Relaxed structures: P-1 In4Sn3O12(001) on Fm-3m Na2Se(111)

2 cells of In4Sn3O12(001) on 4 of Na2Se(111), with [110] along [1-21]; the film is strained by +2.6% and +0.2% in the plane and −1.2% along its normal. The learned potential PET-MAD placed the film on the substrate, for up to three pairs of terminations. DFT then relaxed up to 6 Å on each side of the interface, with the rest of the substrate held and the rest of the film rigid, and the same atoms of each slab alone.

The interface (32 In, 40 Na, 96 O, 20 Se and 24 Sn atoms), relaxed in r2SCAN+rVV10:
212
Lattice="0 8.2494 0 -9.5255 0 0 0 0 56" pbc="T T F"
Na -7.14 1.377 6.997
Na -2.377 1.377 6.997
Na -9.521 5.501 6.997
Na -4.758 5.501 6.997
Se -9.519 2.751 7.868
Se -4.756 2.751 7.868
Se -7.138 6.876 7.868
Se -2.375 6.876 7.868
Na -9.516 0.006 8.89
Na -4.753 0.006 8.89
Na -7.134 4.131 8.89
Na -2.372 4.131 8.89
Na -4.768 2.747 10.816
Na -0.005 2.747 10.816
Na -7.149 6.872 10.816
Na -2.387 6.872 10.816
Se -4.763 0 11.792
Se 0 0 11.792
Se -7.144 4.125 11.792
Se -2.381 4.125 11.792
Na -7.144 1.375 12.764
Na -2.381 1.375 12.764
Na -4.763 5.5 12.764
Na 0 5.5 12.764
Na -4.763 0 14.708
Na 0 0 14.708
Na -7.144 4.125 14.708
Na -2.381 4.125 14.708
Se -7.144 1.375 15.68
Se -2.381 1.375 15.68
Se -4.763 5.5 15.68
Se 0 5.5 15.68
Na -4.763 2.75 16.653
Na 0 2.75 16.653
Na -7.144 6.875 16.653
Na -2.381 6.875 16.653
Na -7.144 1.375 18.597
Na -2.381 1.375 18.597
Na -4.763 5.5 18.597
Na 0 5.5 18.597
Se -4.763 2.75 19.569
Se 0 2.75 19.569
Se -7.144 6.875 19.569
Se -2.381 6.875 19.569
Na -4.668 0.017 20.415
Na -7.171 4.164 20.477
Na -0.022 8.21 20.516
Na -2.473 4.13 20.649
Na -6.985 7.356 22.412
Na -5.056 2.755 22.522
Na -2.283 6.868 22.531
Na -9.479 2.539 22.609
Se -4.426 0.122 23.143
Se -9.414 8.077 23.44
Se -3.078 4.388 23.507
Se -7.44 3.678 24.193
Na -2.263 1.632 24.582
Na -5.478 6.058 24.556
Na -6.009 1.111 25.006
Na -0.48 4.919 24.954
O -6.741 7.499 25.86
O -1.731 3.399 26.044
In -8.678 8.117 26.075
In -3.628 4.142 26.247
O -1.076 0.696 26.321
O -5.543 4.916 26.473
O -5.12 2.256 26.637
O -0.476 6.321 26.687
Sn -6.865 3.433 26.846
O -8.328 2.036 27.217
Sn -2.075 7.509 27.214
O -3.562 6.257 27.259
In -6.118 6.652 27.645
In -1.098 2.45 27.696
O -7.618 4.956 28.013
O -2.82 0.847 28.241
O -8.224 7.649 28.25
O -3.419 3.581 28.349
Sn -4.529 1.894 28.581
Sn -9.271 5.932 28.597
O -5.564 0.14 28.941
O -6.334 2.817 28.975
O -0.703 4.184 29
O -1.539 6.864 29.118
In -7.904 1.262 29.243
In -3.273 5.413 29.351
O -0.532 1.621 29.602
O -5.401 5.836 29.561
In -2.051 0.347 30.399
In -6.791 4.428 30.352
O -3.874 1.593 30.529
O -8.566 5.709 30.506
Sn -0.609 3.434 30.896
Sn -5.417 7.59 30.87
O -7.374 0.153 30.977
O -8.18 2.883 31.022
O -2.594 4.282 31.003
O -3.46 7.015 31.006
O -1.695 2.016 32.006
O -5.616 3.4 31.961
O -6.457 6.14 32.006
O -0.853 7.524 31.961
Sn -3.658 2.844 32.108
Sn -8.421 6.969 32.108
O -5.282 0.538 32.543
O -0.519 4.662 32.543
In -7.032 1.863 32.633
In -2.269 5.988 32.633
O -8.456 0.488 33.381
O -3.693 4.613 33.381
In -1.138 0.821 33.669
In -5.901 4.946 33.669
O -3.528 2.012 34.018
O -7.495 3.466 33.959
O -8.29 6.137 34.018
O -2.733 7.591 33.959
Sn -4.521 0.235 34.446
Sn -9.283 4.36 34.446
O -0.859 2.644 34.817
O -5.622 6.768 34.817
O -6.253 1.241 35.047
O -1.49 5.366 35.047
In -3.065 3.781 35.262
In -7.827 7.906 35.262
O -5.29 4.054 35.558
O -0.528 8.178 35.558
Sn -6.721 2.818 36.342
O -8.483 4.009 36.323
Sn -1.958 6.942 36.342
O -3.72 8.133 36.323
In -0.591 1.877 36.842
In -5.354 6.002 36.842
O -8.083 1.314 37.017
O -2.582 2.794 37.023
O -3.321 5.439 37.017
O -7.345 6.918 37.023
O -1.67 0.241 37.896
O -5.694 1.721 37.902
O -6.433 4.365 37.896
O -0.931 5.846 37.902
In -3.659 1.157 38.077
In -8.422 5.282 38.077
Sn -7.055 0.218 38.573
O -0.536 3.145 38.599
Sn -2.292 4.343 38.573
O -5.298 7.27 38.599
O -3.722 3.107 39.358
O -8.485 7.232 39.358
In -5.946 3.376 39.655
In -1.183 7.5 39.655
O -7.521 1.79 39.877
O -2.758 5.915 39.877
O -3.396 0.389 40.101
O -8.158 4.513 40.101
Sn -9.255 2.797 40.474
Sn -4.493 6.922 40.474
O -0.725 1.02 40.9
O -5.487 5.145 40.9
O -1.518 3.684 40.965
O -6.28 7.809 40.965
In -3.114 2.211 41.247
In -7.877 6.335 41.247
O -5.322 2.545 41.538
O -0.559 6.67 41.538
In -6.747 1.169 42.281
In -1.984 5.293 42.281
O -8.499 2.492 42.379
O -3.737 6.617 42.379
Sn -0.592 0.19 42.811
Sn -5.355 4.315 42.811
O -2.558 1.016 42.908
O -7.321 5.14 42.908
O -3.399 3.756 42.958
O -8.162 7.881 42.958
O -5.566 0.135 43.897
O -6.407 2.875 43.942
O -0.803 4.26 43.897
O -1.644 7 43.942
Sn -8.366 3.694 44.063
Sn -3.603 7.819 44.063
O -0.414 1.46 44.406
O -5.177 5.584 44.406
In -2.225 2.679 44.533
In -6.988 6.804 44.533
O -3.634 1.322 45.384
O -8.397 5.447 45.384
In -5.761 1.695 45.571
In -0.998 5.82 45.571
O -7.422 0.249 45.847
O -2.659 4.374 45.847
O -8.272 2.927 45.991
O -3.509 7.052 45.991
Sn -9.261 1.18 46.33
Sn -4.498 5.305 46.33
O -5.489 3.533 46.532
O -0.726 7.658 46.532
O -1.471 2.109 46.833
O -6.234 6.233 46.833
In -3.05 0.479 47.417
In -7.813 4.604 47.417
O -5.38 0.841 47.695
O -0.617 4.966 47.695
Sn -2.193 3.736 47.819
Sn -6.956 7.861 47.819
O -8.586 0.762 48.228
O -3.823 4.887 48.228
In -5.199 3.033 48.605
In -0.437 7.158 48.605
O -3.281 2.297 48.724
O -8.044 6.422 48.724
O -7.047 3.586 49.011
O -2.284 7.71 49.011

The strained slab of P-1 In4Sn3O12(001) alone (32 In, 96 O and 24 Sn atoms), relaxed in r2SCAN+rVV10:
152
Lattice="0 8.2494 0 -9.5255 0 0 0 0 38.4" pbc="T T F"
O -1.967 3.549 7.666
O -6.729 7.673 7.666
O -0.969 0.712 7.954
O -5.732 4.836 7.954
In -3.815 4.093 8.064
In -8.578 8.218 8.063
O -5.19 2.249 8.442
O -0.427 6.373 8.442
Sn -6.815 3.4 8.855
Sn -2.052 7.525 8.855
O -8.393 2.179 8.958
O -3.63 6.304 8.958
In -1.188 2.531 9.246
In -5.951 6.656 9.246
O -2.787 0.897 9.841
O -7.55 5.022 9.841
O -3.543 3.612 10.142
O -8.306 7.737 10.142
Sn -4.517 1.833 10.332
Sn -9.28 5.958 10.333
O -5.51 0.093 10.678
O -0.747 4.217 10.678
O -6.354 2.766 10.817
O -1.591 6.891 10.817
In -8.017 1.322 11.093
In -3.254 5.446 11.093
O -0.618 1.7 11.278
O -5.38 5.825 11.278
In -2.031 0.345 12.121
In -6.794 4.47 12.121
O -3.845 1.567 12.259
O -8.608 5.691 12.259
Sn -0.649 3.456 12.598
Sn -5.412 7.58 12.598
O -7.366 0.157 12.74
O -2.603 4.282 12.739
O -8.217 2.889 12.759
O -3.454 7.013 12.759
O -1.698 2.007 13.743
O -5.619 3.391 13.698
O -6.46 6.132 13.743
O -0.856 7.516 13.698
Sn -3.661 2.836 13.845
Sn -8.424 6.96 13.845
O -5.285 0.529 14.28
O -0.522 4.654 14.28
In -7.035 1.855 14.37
In -2.272 5.979 14.37
O -8.459 0.48 15.118
O -3.696 4.605 15.118
In -1.141 0.812 15.406
In -5.904 4.937 15.406
O -7.498 3.458 15.695
O -2.736 7.582 15.695
O -3.531 2.004 15.755
O -8.293 6.128 15.755
Sn -4.524 0.227 16.183
Sn -9.286 4.351 16.183
O -0.862 2.635 16.554
O -5.625 6.76 16.554
O -6.256 1.232 16.784
O -1.493 5.357 16.784
In -3.068 3.772 16.998
In -7.83 7.897 16.998
O -5.293 4.045 17.295
O -0.531 8.17 17.295
Sn -6.724 2.809 18.078
O -8.486 4 18.06
Sn -1.962 6.934 18.078
O -3.724 8.125 18.06
In -0.594 1.869 18.579
In -5.357 5.994 18.579
O -8.086 1.305 18.755
O -2.585 2.785 18.759
O -3.324 5.43 18.755
O -7.348 6.91 18.759
O -1.673 0.232 19.633
O -5.697 1.713 19.639
O -6.436 4.357 19.633
O -0.934 5.837 19.639
In -3.662 1.148 19.814
In -8.425 5.273 19.814
Sn -7.058 0.209 20.31
O -0.539 3.136 20.336
Sn -2.295 4.334 20.31
O -5.301 7.261 20.336
O -3.725 3.099 21.095
O -8.488 7.223 21.095
In -5.949 3.367 21.392
In -1.186 7.492 21.392
O -7.524 1.782 21.614
O -2.761 5.907 21.614
O -3.399 0.38 21.838
O -8.161 4.505 21.838
Sn -9.258 2.788 22.211
Sn -4.496 6.913 22.211
O -0.728 1.012 22.637
O -5.49 5.136 22.637
O -1.521 3.676 22.702
O -6.283 7.8 22.702
In -3.117 2.202 22.984
In -7.88 6.327 22.984
O -5.324 2.537 23.275
O -0.562 6.661 23.275
In -6.75 1.16 24.018
In -1.987 5.285 24.018
O -8.502 2.483 24.116
O -3.74 6.608 24.116
Sn -0.595 0.182 24.548
Sn -5.358 4.306 24.548
O -2.561 1.007 24.645
O -7.324 5.132 24.645
O -3.402 3.748 24.695
O -8.165 7.873 24.695
O -5.569 0.126 25.634
O -0.806 4.251 25.634
O -6.41 2.867 25.679
O -1.647 6.992 25.679
Sn -8.369 3.685 25.8
Sn -3.606 7.81 25.8
O -0.417 1.451 26.143
O -5.18 5.576 26.143
In -2.228 2.671 26.27
In -6.991 6.795 26.27
O -3.637 1.313 27.121
O -8.4 5.438 27.121
In -5.764 1.687 27.308
In -1.001 5.811 27.308
O -7.425 0.241 27.584
O -2.662 4.366 27.584
O -8.275 2.918 27.728
O -3.512 7.043 27.728
Sn -9.264 1.172 28.067
Sn -4.501 5.296 28.067
O -5.492 3.525 28.269
O -0.729 7.649 28.269
O -1.474 2.1 28.57
O -6.237 6.225 28.57
In -3.053 0.47 29.154
In -7.816 4.595 29.154
O -5.383 0.833 29.432
O -0.62 4.957 29.432
Sn -2.196 3.727 29.556
Sn -6.959 7.852 29.556
O -8.589 0.753 29.965
O -3.826 4.878 29.965
In -5.202 3.024 30.341
In -0.44 7.149 30.341
O -3.284 2.288 30.461
O -8.047 6.413 30.461
O -7.05 3.577 30.748
O -2.287 7.702 30.748

The interface (32 In, 40 Na, 96 O, 20 Se and 24 Sn atoms), relaxed in r2SCAN+rVV10:
212
Lattice="0 8.2494 0 -9.5255 0 0 0 0 56" pbc="T T F"
Na -7.14 1.377 7.065
Na -2.377 1.377 7.065
Na -9.521 5.501 7.065
Na -4.758 5.501 7.065
Se -9.519 2.751 7.936
Se -4.756 2.751 7.936
Se -7.138 6.876 7.936
Se -2.375 6.876 7.936
Na -9.516 0.006 8.959
Na -4.753 0.006 8.959
Na -7.134 4.131 8.959
Na -2.372 4.131 8.959
Na -4.768 2.747 10.885
Na -0.005 2.747 10.885
Na -7.149 6.872 10.885
Na -2.387 6.872 10.885
Se -4.763 0 11.86
Se 0 0 11.86
Se -7.144 4.125 11.86
Se -2.381 4.125 11.86
Na -7.144 1.375 12.832
Na -2.381 1.375 12.832
Na -4.763 5.5 12.832
Na 0 5.5 12.832
Na -4.763 0 14.776
Na 0 0 14.776
Na -7.144 4.125 14.776
Na -2.381 4.125 14.776
Se -7.144 1.375 15.749
Se -2.381 1.375 15.749
Se -4.763 5.5 15.749
Se 0 5.5 15.749
Na -4.763 2.75 16.721
Na 0 2.75 16.721
Na -7.144 6.875 16.721
Na -2.381 6.875 16.721
Na -7.144 1.375 18.665
Na -2.381 1.375 18.665
Na -4.763 5.5 18.665
Na 0 5.5 18.665
Se -4.763 2.75 19.637
Se 0 2.75 19.637
Se -7.144 6.875 19.637
Se -2.381 6.875 19.637
Na -4.692 0.017 20.476
Na -9.521 8.213 20.557
Na -2.471 4.131 20.704
Na -7.184 4.162 20.655
Na -5.053 2.776 22.543
Na -7.002 7.152 22.507
Na -9.415 2.531 22.576
Na -2.243 6.909 22.596
Se -4.401 0.159 23.189
Se -9.343 8.136 23.521
Se -3.124 4.448 23.61
Se -7.418 3.87 23.931
Na -5.407 6.126 24.496
Na -2.286 1.661 24.598
Na -0.468 4.894 24.941
Na -6.013 1.161 25.028
O -6.805 7.516 25.826
O -1.82 3.425 26.078
Sn -8.658 8.151 26.171
O -0.961 0.775 26.269
Sn -3.662 4.135 26.345
O -5.482 4.982 26.33
O -4.903 2.354 26.535
O -0.278 6.387 26.569
In -6.895 3.478 26.661
O -8.208 1.879 27.085
In -2.07 7.51 27.072
O -3.437 6.071 27.247
In -6.091 6.607 27.621
In -1.1 2.411 27.701
O -7.546 4.968 28.007
O -2.735 0.883 28.243
O -8.205 7.657 28.203
O -3.436 3.594 28.35
Sn -4.505 1.869 28.532
Sn -9.25 5.907 28.526
O -5.585 0.146 28.734
O -0.741 4.191 28.837
O -6.264 2.85 29.035
O -1.453 6.925 29.117
In -7.798 1.27 29.191
In -3.161 5.451 29.331
O -0.44 1.522 29.541
O -5.33 5.745 29.501
Sn -1.972 0.382 30.341
Sn -6.718 4.473 30.334
O -3.809 1.482 30.446
O -8.475 5.625 30.392
In -5.35 7.704 30.837
In -0.553 3.55 30.872
O -7.317 0.355 31.006
O -8.057 2.973 31.02
O -2.547 4.478 31.048
O -3.321 7.091 30.992
O -1.653 1.937 31.889
O -5.676 3.418 31.895
O -6.416 6.062 31.889
O -0.913 7.542 31.895
In -3.641 2.853 32.07
In -8.404 6.978 32.07
O -5.281 0.717 32.591
Sn -7.037 1.915 32.566
O -0.518 4.841 32.591
Sn -2.275 6.039 32.566
O -8.468 0.679 33.351
O -3.705 4.804 33.351
In -1.166 0.948 33.647
In -5.929 5.072 33.647
O -7.504 3.487 33.87
O -2.741 7.612 33.87
O -3.378 2.085 34.094
O -8.141 6.21 34.094
Sn -4.475 0.369 34.467
Sn -9.238 4.494 34.467
O -0.707 2.717 34.893
O -5.47 6.842 34.893
O -6.263 1.256 34.958
O -1.5 5.381 34.958
In -3.097 3.907 35.24
In -7.859 8.032 35.24
O -0.541 0.117 35.531
O -5.304 4.242 35.531
In -6.729 2.865 36.273
In -1.967 6.99 36.273
O -3.719 0.064 36.371
O -8.482 4.189 36.371
Sn -0.575 1.887 36.804
Sn -5.338 6.011 36.804
O -2.541 2.712 36.901
O -7.304 6.837 36.901
O -8.144 1.328 36.951
O -3.381 5.453 36.951
O -1.627 0.447 37.935
O -5.548 1.831 37.89
O -6.39 4.572 37.935
O -0.785 5.956 37.89
Sn -3.59 1.276 38.037
Sn -8.353 5.4 38.037
O -0.451 3.094 38.472
O -5.214 7.219 38.472
In -6.964 0.295 38.562
In -2.201 4.42 38.562
O -3.626 3.045 39.31
O -8.389 7.169 39.31
In -5.833 3.377 39.598
In -1.071 7.502 39.598
O -3.46 0.444 39.947
O -7.428 1.898 39.887
O -8.223 4.569 39.947
O -2.665 6.022 39.887
Sn -9.216 2.792 40.375
Sn -4.453 6.916 40.375
O -0.791 1.075 40.746
O -5.554 5.2 40.746
O -1.423 3.797 40.976
O -6.186 7.922 40.976
In -2.997 2.213 41.19
In -7.76 6.337 41.19
O -5.223 2.485 41.487
O -0.46 6.61 41.487
Sn -6.654 1.249 42.27
O -8.416 2.44 42.252
Sn -1.891 5.374 42.27
O -3.653 6.565 42.252
In -0.524 0.309 42.771
In -5.286 4.434 42.771
O -3.253 3.87 42.946
O -8.016 7.995 42.946
O -2.515 1.225 42.951
O -7.277 5.35 42.951
O -5.626 0.153 43.831
O -6.365 2.797 43.825
O -0.863 4.277 43.831
O -1.603 6.922 43.825
In -8.343 3.697 44.038
In -3.58 7.821 44.038
O -0.412 1.673 44.446
O -5.174 5.798 44.446
Sn -2.228 2.754 44.497
Sn -6.991 6.879 44.497
O -3.616 1.502 45.351
O -8.379 5.627 45.351
In -5.766 1.75 45.515
In -1.003 5.874 45.515
O -7.415 0.295 45.774
O -2.653 4.42 45.774
O -8.166 3.035 46.109
O -3.403 7.16 46.109
Sn -9.208 1.317 46.33
Sn -4.445 5.441 46.33
O -5.407 3.614 46.445
O -0.644 7.739 46.445
O -1.464 2.153 46.828
O -6.227 6.278 46.828
In -3.004 0.619 47.401
In -7.767 4.743 47.401
O -5.336 1.074 47.641
O -0.573 5.199 47.641
In -2.107 3.833 47.903
In -6.87 7.958 47.903
O -8.69 0.771 48.247
O -3.927 4.896 48.247
Sn -5.108 3.117 48.408
Sn -0.346 7.242 48.408
O -3.316 2.338 48.792
O -8.079 6.463 48.792
O -6.868 3.656 48.955
O -2.105 7.78 48.955

The strained slab of P-1 In4Sn3O12(001) alone (32 In, 96 O and 24 Sn atoms), relaxed in r2SCAN+rVV10:
152
Lattice="0 8.2494 0 -9.5255 0 0 0 0 38.4" pbc="T T F"
O -2.077 3.578 7.68
O -6.84 7.702 7.68
O -0.855 0.781 7.845
O -5.619 4.905 7.845
Sn -3.831 4.124 8.23
Sn -8.594 8.248 8.229
O -5.003 2.346 8.386
O -0.239 6.471 8.386
In -6.825 3.402 8.732
In -2.062 7.528 8.732
O -8.359 2.04 8.992
O -3.595 6.165 8.993
In -1.167 2.493 9.234
In -5.929 6.617 9.234
O -2.712 0.952 9.814
O -7.475 5.077 9.814
O -3.534 3.63 10.188
O -8.297 7.754 10.187
Sn -4.493 1.799 10.296
Sn -9.255 5.924 10.296
O -5.532 0.083 10.512
O -0.77 4.208 10.512
O -6.28 2.824 10.856
O -1.517 6.949 10.856
In -7.936 1.371 11.114
In -3.173 5.496 11.114
O -0.561 1.612 11.268
O -5.324 5.737 11.268
Sn -1.955 0.376 12.118
Sn -6.718 4.5 12.118
O -3.766 1.453 12.181
O -8.529 5.578 12.181
In -0.596 3.559 12.59
In -5.359 7.684 12.59
O -7.318 0.346 12.812
O -8.089 2.959 12.789
O -2.556 4.47 12.812
O -3.326 7.084 12.789
O -1.659 1.917 13.664
O -5.682 3.397 13.67
O -6.422 6.042 13.664
O -0.919 7.522 13.67
In -3.647 2.833 13.845
In -8.41 6.958 13.845
Sn -7.043 1.894 14.341
Sn -2.281 6.019 14.341
O -5.287 0.696 14.367
O -0.524 4.821 14.367
O -8.474 0.659 15.126
O -3.711 4.783 15.126
In -1.172 0.927 15.422
In -5.935 5.052 15.422
O -7.51 3.466 15.645
O -2.747 7.591 15.645
O -3.384 2.065 15.869
O -8.147 6.189 15.869
Sn -4.481 0.348 16.242
Sn -9.244 4.473 16.242
O -6.269 1.236 16.733
O -0.713 2.696 16.668
O -1.506 5.36 16.733
O -5.476 6.821 16.668
In -3.103 3.887 17.015
In -7.865 8.011 17.015
O -0.547 0.097 17.306
O -5.31 4.221 17.306
In -6.736 2.845 18.048
In -1.973 6.97 18.048
O -3.725 0.043 18.146
O -8.488 4.168 18.146
Sn -0.581 1.866 18.579
Sn -5.344 5.991 18.579
O -8.15 1.308 18.726
O -2.547 2.692 18.676
O -3.388 5.433 18.726
O -7.31 6.817 18.676
O -1.633 0.427 19.71
O -5.554 1.811 19.665
O -6.396 4.552 19.71
O -0.791 5.936 19.665
Sn -3.596 1.255 19.812
Sn -8.359 5.38 19.812
O -0.457 3.074 20.247
O -5.22 7.198 20.247
In -6.97 0.275 20.337
In -2.208 4.399 20.337
O -3.632 3.024 21.085
O -8.395 7.149 21.085
In -5.839 3.357 21.373
In -1.077 7.481 21.373
O -3.466 0.423 21.722
O -7.434 1.877 21.662
O -8.229 4.548 21.722
O -2.671 6.002 21.662
Sn -9.222 2.771 22.15
Sn -4.459 6.896 22.15
O -0.797 1.055 22.521
O -5.56 5.179 22.521
O -1.429 3.777 22.751
O -6.192 7.901 22.751
In -3.003 2.192 22.965
In -7.766 6.317 22.965
O -5.229 2.465 23.262
O -0.466 6.59 23.262
Sn -6.66 1.229 24.045
O -8.422 2.42 24.027
Sn -1.897 5.354 24.045
O -3.659 6.545 24.027
In -0.53 0.289 24.546
In -5.293 4.413 24.546
O -2.521 1.205 24.726
O -3.259 3.85 24.721
O -7.284 5.33 24.726
O -8.022 7.974 24.721
O -5.632 0.132 25.606
O -6.372 2.777 25.6
O -0.869 4.257 25.606
O -1.609 6.901 25.6
In -8.349 3.676 25.813
In -3.586 7.801 25.813
O -0.418 1.653 26.221
O -5.181 5.778 26.221
Sn -2.235 2.734 26.272
Sn -6.997 6.859 26.272
O -3.622 1.482 27.126
O -8.385 5.606 27.126
In -5.772 1.729 27.29
In -1.009 5.854 27.29
O -7.422 0.275 27.549
O -2.659 4.399 27.549
O -8.172 3.014 27.884
O -3.409 7.139 27.884
Sn -9.214 1.296 28.105
Sn -4.451 5.421 28.105
O -5.413 3.594 28.22
O -0.65 7.718 28.22
O -1.47 2.133 28.603
O -6.233 6.258 28.603
In -3.01 0.598 29.176
In -7.773 4.723 29.176
O -5.342 1.054 29.416
O -0.579 5.178 29.416
In -2.113 3.813 29.678
In -6.876 7.937 29.678
O -8.696 0.751 30.022
O -3.933 4.876 30.022
Sn -5.114 3.097 30.183
Sn -0.352 7.221 30.183
O -3.322 2.318 30.567
O -8.085 6.442 30.567
O -6.874 3.635 30.73
O -2.111 7.76 30.73

The interface (32 In, 40 Na, 96 O, 20 Se and 24 Sn atoms), relaxed in r2SCAN+rVV10:
212
Lattice="0 8.2494 0 -9.5255 0 0 0 0 56" pbc="T T F"
Na -7.14 1.377 6.625
Na -2.377 1.377 6.625
Na -9.521 5.501 6.625
Na -4.758 5.501 6.625
Se -9.519 2.751 7.497
Se -4.756 2.751 7.497
Se -7.138 6.876 7.497
Se -2.375 6.876 7.497
Na -9.516 0.006 8.519
Na -4.753 0.006 8.519
Na -7.134 4.131 8.519
Na -2.372 4.131 8.519
Na -4.768 2.747 10.445
Na -0.005 2.747 10.445
Na -7.149 6.872 10.445
Na -2.387 6.872 10.445
Se -4.763 0 11.42
Se 0 0 11.42
Se -7.144 4.125 11.42
Se -2.381 4.125 11.42
Na -7.144 1.375 12.392
Na -2.381 1.375 12.392
Na -4.763 5.5 12.392
Na 0 5.5 12.392
Na -4.763 0 14.336
Na 0 0 14.336
Na -7.144 4.125 14.336
Na -2.381 4.125 14.336
Se -7.144 1.375 15.309
Se -2.381 1.375 15.309
Se -4.763 5.5 15.309
Se 0 5.5 15.309
Na -4.763 2.75 16.281
Na 0 2.75 16.281
Na -7.144 6.875 16.281
Na -2.381 6.875 16.281
Na -7.144 1.375 18.225
Na -2.381 1.375 18.225
Na -4.763 5.5 18.225
Na 0 5.5 18.225
Se -4.763 2.75 19.197
Se 0 2.75 19.197
Se -7.144 6.875 19.197
Se -2.381 6.875 19.197
Na -0.095 8.236 20.143
Na -4.721 0.108 20.176
Na -7.051 4.032 20.217
Na -2.432 4.132 20.18
Na -0.013 2.746 22.002
Na -7.141 6.812 21.987
Na -2.787 6.786 22.75
Se -0.464 0.121 22.919
Se -7.171 4.045 23.071
Na -4.616 2.903 23.528
Se -1.917 4.084 23.56
Na -9.292 5.829 23.552
Se -5.258 8.1 23.625
Na -7.837 1.397 24.022
Na -2.13 1.372 25.021
Na -6.703 5.692 25.307
O -4.278 2.215 25.745
O -9.042 6.141 25.763
In -1.103 4.674 26.006
In -5.633 0.603 26.069
O -7.825 0.739 26.221
O -3.206 4.952 26.34
O -1.622 0.159 26.992
O -6.392 4.322 27.097
Sn -9.242 7.634 27.061
O -0.377 3.099 27.177
Sn -4.491 3.574 27.169
O -5.132 7.274 27.317
In -7.849 2.579 27.532
In -3.087 6.701 27.587
O -5.87 1.807 27.94
O -1.121 5.9 27.928
O -9.011 0.911 28.571
In -1.441 1.795 28.584
O -3.449 2.438 28.691
O -4.274 5.071 28.689
In -6.219 5.957 28.671
O -8.23 6.569 28.673
O -8.04 3.76 29.313
O -3.227 7.942 29.317
Sn -4.816 1.002 29.48
Sn -0.051 5.126 29.461
O -1.476 3.8 29.989
O -6.257 7.949 30.008
In -8.473 0.014 30.339
In -3.657 4.111 30.355
O -1.276 1.163 30.742
O -5.322 2.599 30.666
O -0.563 6.711 30.663
O -6.12 5.313 30.776
Sn -7.084 3.57 31.162
Sn -2.308 7.7 31.166
O -8.081 1.798 31.586
O -3.318 5.923 31.586
O -4.111 0.338 31.651
O -8.873 4.462 31.651
In -0.945 2.989 31.933
In -5.707 7.113 31.933
O -3.152 3.323 32.224
O -7.915 7.448 32.224
In -4.577 1.947 32.967
In -9.34 6.072 32.967
O -6.33 3.27 33.065
O -1.567 7.395 33.065
Sn -7.948 0.968 33.497
Sn -3.185 5.093 33.497
O -5.992 0.41 33.644
O -0.389 1.794 33.594
O -1.229 4.535 33.644
O -5.152 5.919 33.594
O -3.396 0.913 34.583
O -4.237 3.654 34.628
O -8.159 5.038 34.583
O -9 7.778 34.628
Sn -1.438 0.357 34.73
Sn -6.201 4.482 34.73
O -7.824 2.175 35.165
O -3.062 6.3 35.165
In -0.049 3.501 35.255
In -4.812 7.626 35.255
O -1.474 2.126 36.003
O -6.237 6.251 36.003
In -3.681 2.459 36.291
In -8.444 6.583 36.291
O -5.276 0.979 36.581
O -6.071 3.65 36.64
O -0.513 5.104 36.581
O -1.308 7.775 36.64
Sn -7.064 1.873 37.068
Sn -2.301 5.998 37.068
O -8.165 0.157 37.439
O -3.402 4.282 37.439
O -8.796 2.879 37.669
O -4.033 7.003 37.669
In -0.845 1.294 37.883
In -5.608 5.419 37.883
O -3.071 1.567 38.18
O -7.833 5.692 38.18
O -6.263 1.522 38.945
O -1.501 5.647 38.945
Sn -4.502 0.331 38.964
Sn -9.264 4.455 38.964
In -3.134 3.515 39.464
In -7.897 7.64 39.464
O -0.362 0.307 39.645
O -1.101 2.952 39.639
O -5.125 4.432 39.645
O -5.864 7.077 39.639
O -4.213 1.879 40.518
O -8.237 3.359 40.524
O -8.976 6.003 40.518
O -3.474 7.484 40.524
In -6.202 2.795 40.699
In -1.439 6.919 40.699
O -7.841 0.658 41.221
Sn -0.072 1.856 41.195
O -3.079 4.783 41.221
Sn -4.835 5.981 41.195
O -1.503 0.62 41.98
O -6.265 4.745 41.98
In -3.726 0.889 42.277
In -8.489 5.013 42.277
O -0.539 3.428 42.499
O -5.301 7.553 42.499
O -5.939 2.026 42.723
O -1.176 6.151 42.723
Sn -7.036 0.31 43.096
Sn -2.273 4.435 43.096
O -3.268 2.658 43.522
O -8.03 6.783 43.522
O -8.823 1.197 43.587
O -4.061 5.322 43.587
In -5.657 3.848 43.869
In -0.894 7.973 43.869
O -3.089 0.056 44.159
O -7.852 4.181 44.159
In -9.291 2.815 44.907
In -4.529 6.94 44.907
O -6.243 0.042 45.003
O -1.48 4.167 45.003
Sn -3.179 1.808 45.392
Sn -7.942 5.933 45.392
O -5.106 2.675 45.514
O -0.343 6.8 45.514
O -1.207 1.315 45.635
O -5.97 5.439 45.635
O -8.094 1.746 46.443
O -3.331 5.87 46.443
O -4.185 0.402 46.58
O -8.948 4.527 46.58
Sn -6.138 1.252 46.743
Sn -1.375 5.377 46.743
In -9.509 0.223 47.124
O -3.059 3 47.056
In -4.746 4.347 47.124
O -7.822 7.125 47.056
O -6.168 2.999 47.914
O -1.406 7.124 47.914
In -8.207 3.453 48.246
In -3.444 7.578 48.246
O -6.081 0.239 48.575
O -0.059 1.837 48.62
O -1.318 4.364 48.575
O -4.822 5.961 48.62
Sn -1.95 2.503 48.661
Sn -6.713 6.628 48.661
O -2.959 1.032 49.383
O -7.721 5.157 49.383
